Relaxed structures from a DFT study of amorphous FeSi2; melt-quenched, begun with parallel moments

They can include metastable forms, forms that only their symmetry keeps from distorting, and reference structures, such as a clean host or a free molecule. Many lattices were held, and may come from another functional. Learned potentials proposed many of the starting structures, and made any amorphous part.

A cell of the glass (47 Fe and 94 Si atoms), relaxed in PBEsol with its volume free:
141
Lattice="12.0902 0 0 0 12.0902 0 0 0 12.0902" pbc="T T T"
Si 2.261 5.462 0.45
Si 6.164 5.906 0.45
Fe 4.106 6.784 0.53
Si 0.792 10.71 0.456
Si 8.163 2.213 0.559
Si 3.934 10.695 0.715
Si 1.254 1.344 0.778
Si 10.04 5.947 0.805
Si 7.363 10.621 0.84
Si 2.619 8.506 0.878
Fe 12.064 4.932 1.056
Fe 9.262 7.979 1.072
Fe 6.562 8.191 1.116
Si 3.767 0.946 1.316
Si 11.573 8.082 1.281
Fe 9.573 3.86 1.419
Fe 6.844 3.978 1.371
Si 9.883 0.952 1.823
Fe 9.515 10.763 1.78
Fe 5.813 0.045 1.99
Si 11.666 2.618 1.994
Si 3.138 3.354 2.022
Fe 1.929 11.621 2.079
Si 4.901 4.885 2.332
Si 7.663 6.626 2.363
Fe 1.075 9.172 2.457
Si 5.761 2.274 2.573
Si 4.724 7.426 2.577
Si 5.468 9.889 2.56
Si 11.726 10.933 2.582
Fe 8.08 2.047 2.828
Si 8.231 9.173 2.78
Si 1.357 4.76 3.005
Si 7.893 11.875 2.976
Si 9.945 7.428 3.095
Si 11.043 4.68 3.291
Si 1.171 1.076 3.36
Si 8.647 4.259 3.41
Fe 0.102 6.764 3.4
Si 2.957 10.013 3.367
Fe 3.556 1.484 3.451
Si 2.265 7.514 3.462
Fe 6.469 8.205 3.818
Fe 6.477 4.06 3.969
Si 9.839 10.785 4.125
Si 9.876 2.15 4.333
Fe 12.04 2.753 4.254
Si 4.613 11.831 4.251
Si 11.732 8.918 4.409
Si 2.193 3.006 4.498
Fe 8.218 6.201 4.537
Fe 6.511 10.849 4.528
Si 5.909 6.093 4.622
Fe 0.944 10.911 4.551
Si 4.614 3.074 4.657
Fe 4.069 7.29 4.828
Fe 9.376 8.646 4.912
Si 7.106 2.128 4.959
Si 2.97 5.337 5.092
Si 10.52 6.419 5.096
Fe 8.54 0.456 5.164
Fe 9.957 4.254 5.333
Si 5.048 9.28 5.427
Si 0.062 0.793 5.528
Si 2.647 0.535 5.566
Si 0.785 6.622 5.658
Si 7.222 8.13 5.937
Si 2.577 10.022 5.882
Si 7.6 4.466 5.965
Si 8.332 10.361 6.026
Si 11.967 3.964 6.224
Si 6.436 0.215 6.341
Fe 1.418 2.341 6.533
Fe 5.748 2.877 6.596
Si 0.02 10.568 6.649
Fe 4.305 11.292 6.606
Si 9.157 2.593 6.663
Si 2.776 7.712 6.67
Si 10.136 0.087 6.753
Si 3.427 3.482 6.789
Si 4.949 6.391 6.941
Fe 1.688 5.002 7.029
Si 9.392 7.605 6.998
Fe 11.249 6.039 7.201
Fe 7.383 6.33 7.24
Fe 6.403 9.975 7.156
Si 11.897 8.212 7.377
Si 4.481 1.268 7.515
Fe 10.074 9.797 7.462
Si 9.298 5.233 7.651
Si 11.814 1.704 7.935
Fe 8.131 11.735 7.879
Fe 7.707 3.749 8.183
Si 7.205 1.611 8.444
Si 6.295 7.983 8.397
Si 4.511 9.704 8.402
Fe 9.698 1.559 8.538
Fe 4.072 4.9 8.472
Si 1.534 3.091 8.614
Fe 3.924 7.554 8.75
Si 8.159 9.653 8.769
Si 3.301 11.7 8.786
Si 5.537 3.231 8.919
Si 12.004 4.855 8.916
Si 2.151 6.1 8.909
Si 1.045 10.949 8.874
Si 6.192 5.534 8.998
Si 1.916 8.659 8.952
Si 6.145 11.476 8.996
Si 10.089 11.47 9.19
Fe 0.163 7.111 9.44
Si 10.783 8.984 9.46
Si 10.168 6.617 9.647
Si 9.453 3.561 9.658
Fe 4.749 1.277 9.81
Fe 8.288 5.669 9.849
Fe 11.67 2.874 9.903
Si 3.377 3.172 9.899
Si 8.554 0.988 10.454
Si 4.068 5.865 10.509
Fe 4.697 10.878 10.6
Fe 7.813 10.937 10.65
Si 0.392 0.751 10.738
Fe 7.037 2.584 10.714
Fe 5.996 7.176 10.67
Fe 11.618 10.706 10.699
Si 4.13 8.651 10.801
Fe 2.284 7.36 10.891
Si 2.966 0.453 11.029
Si 0.55 8.736 11.132
Si 6.377 9.319 11.151
Si 8.177 7.284 11.374
Si 1.125 3.487 11.483
Si 6.139 0.408 11.644
Si 0.215 6.443 11.566
Si 9.543 9.554 11.556
Si 8.208 4.447 11.69
Si 10.837 3.489 11.798
Si 10.01 11.878 11.826
Fe 3.12 2.578 12.004
Si 5.274 2.979 12.054

A cell of the glass (47 Fe and 94 Si atoms), relaxed in PBEsol with its volume free:
141
Lattice="12.1088 0 0 0 12.1088 0 0 0 12.1088" pbc="T T T"
Si 11.5 3.445 0.027
Si 6.568 6.372 0.02
Si 3.073 7.704 0.225
Si 9.571 5.498 0.309
Si 4.329 5.629 0.392
Fe 4.782 9.478 0.459
Fe 3.45 1.07 0.927
Si 7.321 1.098 0.861
Fe 11.864 5.509 0.933
Si 5.204 2.548 1.097
Si 7.488 4.209 1.126
Si 9.103 7.854 1.13
Si 6.397 10.962 1.254
Si 6.67 8.358 1.522
Si 1.274 0.937 1.656
Si 3.086 10.946 1.727
Si 9.909 2.841 1.826
Si 2.609 3.011 1.806
Si 1.323 7.005 1.752
Si 10.314 0.454 1.86
Si 10.182 10.068 1.93
Si 0.652 10.537 1.976
Fe 0.226 2.998 2.133
Fe 11.294 8.121 2.094
Fe 7.851 6.311 2.194
Si 4.906 0.532 2.508
Fe 6.855 2.558 2.522
Si 3.431 5.553 2.661
Si 10.21 6.031 2.718
Si 4.725 9.255 2.726
Si 7.841 10.133 2.973
Si 0.407 4.954 3.1
Si 5.804 6.37 3.19
Fe 12.06 0.366 3.315
Si 8.289 4.319 3.34
Si 7.683 0.612 3.559
Si 0.762 8.458 3.642
Si 5.149 3.424 3.74
Fe 5.843 10.97 3.734
Fe 9.595 11.343 3.709
Fe 2.626 3.79 3.898
Fe 10.47 3.867 3.921
Fe 6.676 8.391 3.874
Si 10.029 1.548 4.034
Fe 1.882 6.407 4.113
Si 3.096 8.444 4.117
Fe 1.811 10.434 4.075
Si 10.516 8.732 4.195
Fe 5.695 1.29 4.424
Si 3.459 1.754 4.446
Si 0.354 2.513 4.373
Si 8.194 6.768 4.494
Fe 4.502 5.358 4.69
Si 11.658 10.806 4.708
Fe 7.998 2.651 4.792
Si 1.573 0.405 4.895
Si 3.903 11.269 4.887
Si 6.752 4.741 5.389
Si 8.249 9.137 5.368
Si 1.335 4.7 5.528
Si 10.868 5.449 5.501
Si 5.715 7.099 5.558
Si 5.65 9.591 5.6
Si 0.123 7.474 5.746
Si 8.835 11.676 5.788
Fe 9.826 7.517 6.024
Si 9.592 3.435 6.135
Si 2.679 7.102 6.119
Si 6.226 11.957 6.073
Si 3.516 3.372 6.205
Fe 3.393 9.304 6.214
Si 6.288 2.352 6.337
Si 1.24 9.842 6.314
Fe 11.771 3.389 6.398
Fe 4.368 1.146 6.633
Si 11.494 11.401 6.935
Si 1.038 1.399 7.02
Si 4.222 5.558 7.018
Si 8.123 6.187 6.976
Fe 7.402 10.358 7.118
Fe 7.708 3.846 7.229
Si 3.392 11.386 7.342
Si 9.609 9.368 7.534
Si 1.508 3.877 7.723
Fe 10.034 5.231 7.661
Fe 6.005 6.598 7.73
Fe 1.239 7.998 7.685
Si 8.07 1.501 7.824
Si 10.768 1.772 7.824
Fe 5.164 3.711 7.834
Si 4.513 8.314 7.873
Fe 9.515 11.876 7.85
Si 11.206 7.096 8.013
Si 7.129 8.406 8.126
Fe 2.892 2.23 8.239
Si 2.209 6.023 8.403
Si 0.442 9.919 8.703
Si 5.321 1.685 8.787
Fe 2.959 9.718 8.815
Si 5.607 10.469 8.776
Fe 11.984 0.136 8.936
Si 9.264 3.549 8.935
Si 11.637 4.335 8.99
Si 6.755 4.968 9.057
Si 8.043 10.845 9.259
Fe 4.155 12.067 9.367
Fe 7.142 2.781 9.465
Si 3.646 4.031 9.525
Si 1.078 1.98 9.587
Si 9.243 6.077 9.622
Fe 10.251 10.164 9.575
Si 4.847 6.752 9.788
Si 1.941 11.593 9.753
Si 10.004 0.272 9.993
Fe 7.183 7.116 10.005
Si 1.928 7.922 9.984
Fe 11.699 8.133 9.994
Fe 11.051 2.383 10.185
Si 9.072 8.379 10.292
Si 0.449 5.961 10.547
Si 7.586 0.933 10.554
Si 3.205 1.656 10.635
Fe 2.916 5.908 10.622
Si 6.186 8.851 10.902
Fe 6.446 11.085 10.893
Si 5.85 3.682 11.063
Fe 7.855 4.806 11.089
Si 2.883 9.76 11.15
Fe 5.477 1.451 11.22
Si 8.989 2.961 11.18
Si 12.093 10.121 11.26
Si 11.808 0.624 11.602
Si 4.305 11.609 11.647
Si 8.728 10.915 11.744
Fe 3.713 3.538 11.835
Fe 1.329 2.222 11.86
Fe 9.479 1.023 12.007
Si 11.33 7.369 12.032
Fe 10.212 9.252 11.981
Si 1.662 4.538 12.075
Fe 1.574 11.453 12.078

A cell of the glass (47 Fe and 94 Si atoms, net moment 1.2 μB), relaxed in PBEsol with its volume free:
141
Lattice="12.0956 0 0 0 12.0956 0 0 0 12.0956" pbc="T T T"
Si 8.949 11.572 0.142
Fe 3.464 11.42 0.228
Fe 0.726 4.015 0.296
Si 7.659 7.354 0.353
Si 2.933 9.3 0.435
Si 6.943 4.573 0.543
Si 1.356 6.266 0.718
Fe 10.128 1.245 0.869
Si 2.968 3.901 1.027
Fe 10.243 3.908 1.024
Si 8.355 2.562 1.222
Si 5.534 7.998 1.192
Fe 6.081 2.49 1.334
Si 9.286 5.876 1.366
Si 6.827 10.469 1.431
Si 1.762 0.422 1.514
Si 5.338 0.375 1.52
Fe 3.277 7.424 1.517
Si 4.829 5.642 1.599
Si 9.022 9.062 1.612
Si 0.251 10.545 1.61
Si 11.977 2.396 1.714
Fe 10.11 10.993 1.96
Fe 7.777 0.413 2.052
Si 10.881 7.485 2.063
Fe 7.062 6.206 2.171
Si 11.954 4.844 2.345
Si 3.627 11.212 2.514
Fe 11.964 0.422 2.712
Si 1.87 8.992 2.656
Fe 0.877 6.91 2.914
Fe 7.046 8.718 2.869
Fe 4.104 3.934 2.953
Si 6.39 4.248 3.034
Si 9.844 1.187 3.151
Si 9.396 3.93 3.17
Si 3 6.085 3.338
Si 4.426 8.485 3.288
Si 8.229 10.747 3.446
Si 5.25 2.065 3.454
Si 8.843 6.863 3.526
Fe 9.62 8.938 3.784
Si 11.763 8.401 4.125
Si 1.291 11.477 4.112
Si 10.88 10.89 4.218
Si 7.64 1.037 4.32
Si 2.778 2.659 4.258
Si 6.197 6.859 4.273
Si 0.636 1.672 4.413
Fe 3.083 10.104 4.413
Fe 7.967 5.023 4.511
Si 3.85 0.381 4.589
Si 11.37 3.575 4.644
Si 0.04 5.966 4.686
Si 4.351 4.912 4.895
Fe 9.254 2.596 5.023
Si 1.986 8.057 4.993
Fe 4.084 7.208 5.129
Si 7.421 9.036 5.131
Fe 5.837 1.38 5.507
Si 5.045 9.59 5.526
Si 6.916 3.337 5.634
Fe 0.574 9.95 5.553
Fe 10.07 6.76 5.702
Fe 8.934 10.712 5.675
Si 9.871 0.604 5.905
Si 10.464 8.979 6.025
Si 9.608 4.553 6.223
Si 7.788 6.591 6.188
Si 6.784 11.515 6.159
Si 3.877 2.074 6.439
Fe 11.545 2.112 6.421
Si 1.526 3.25 6.41
Fe 5.965 5.36 6.397
Fe 11.965 4.814 6.47
Fe 4.453 11.546 6.549
Si 0.204 12.031 6.566
Fe 5.927 7.908 6.735
Si 2.448 10.505 6.892
Si 3.842 4.672 7.247
Si 3.473 7.685 7.214
Fe 8.502 8.486 7.184
Si 11.741 6.855 7.319
Si 9.325 2.608 7.591
Si 0.634 8.999 7.597
Fe 5.541 3.179 7.701
Fe 10.947 10.459 7.662
Si 5.885 1.073 7.787
Si 8.424 10.627 7.897
Si 9.429 6.593 8.002
Si 4.605 9.762 8.022
Si 3.14 0.492 8.098
Si 1.527 5.004 8.112
Si 7.473 4.417 8.213
Si 0.815 1.713 8.298
Fe 2.792 2.806 8.321
Si 5.172 6.361 8.253
Fe 6.226 11.207 8.536
Si 11.251 4.652 8.731
Fe 7.281 6.628 8.681
Si 6.752 8.938 8.667
Fe 1.149 11.537 8.684
Fe 2.563 9.015 8.8
Si 11.028 0.281 8.866
Fe 3.11 6.362 9.034
Si 9.954 8.773 8.992
Fe 10.954 2.472 9.234
Si 7.833 0.304 9.389
Si 1.055 7.218 9.356
Fe 8.078 2.519 9.553
Si 3.752 4.255 9.724
Fe 10.914 6.755 9.658
Si 11.771 10.225 9.808
Si 5.95 3.163 9.91
Si 0.991 3.533 9.97
Fe 9.574 10.934 9.987
Si 4.193 8.137 10.197
Si 2.842 10.726 10.211
Fe 2.997 0.925 10.259
Si 5.062 12.087 10.308
Si 8.8 6.246 10.389
Si 9.69 1.174 10.634
Si 6.09 6.043 10.583
Fe 6.336 8.275 10.872
Si 8.425 9.165 10.922
Si 0.993 0.102 10.995
Si 8.821 3.998 11.128
Fe 7.088 11.056 11.131
Fe 2.211 7.718 11.186
Si 12.062 7.929 11.37
Si 6.938 1.394 11.465
Si 11.271 2.632 11.473
Fe 4.928 4.318 11.64
Si 11.12 5.46 11.564
Si 3.505 6.01 11.57
Fe 0.977 10.042 11.602
Si 4.377 2.058 11.772
Si 5.22 10.04 11.81
Si 1.907 2.085 11.972
Fe 9.902 7.662 12.034
Si 10.738 9.934 12.021
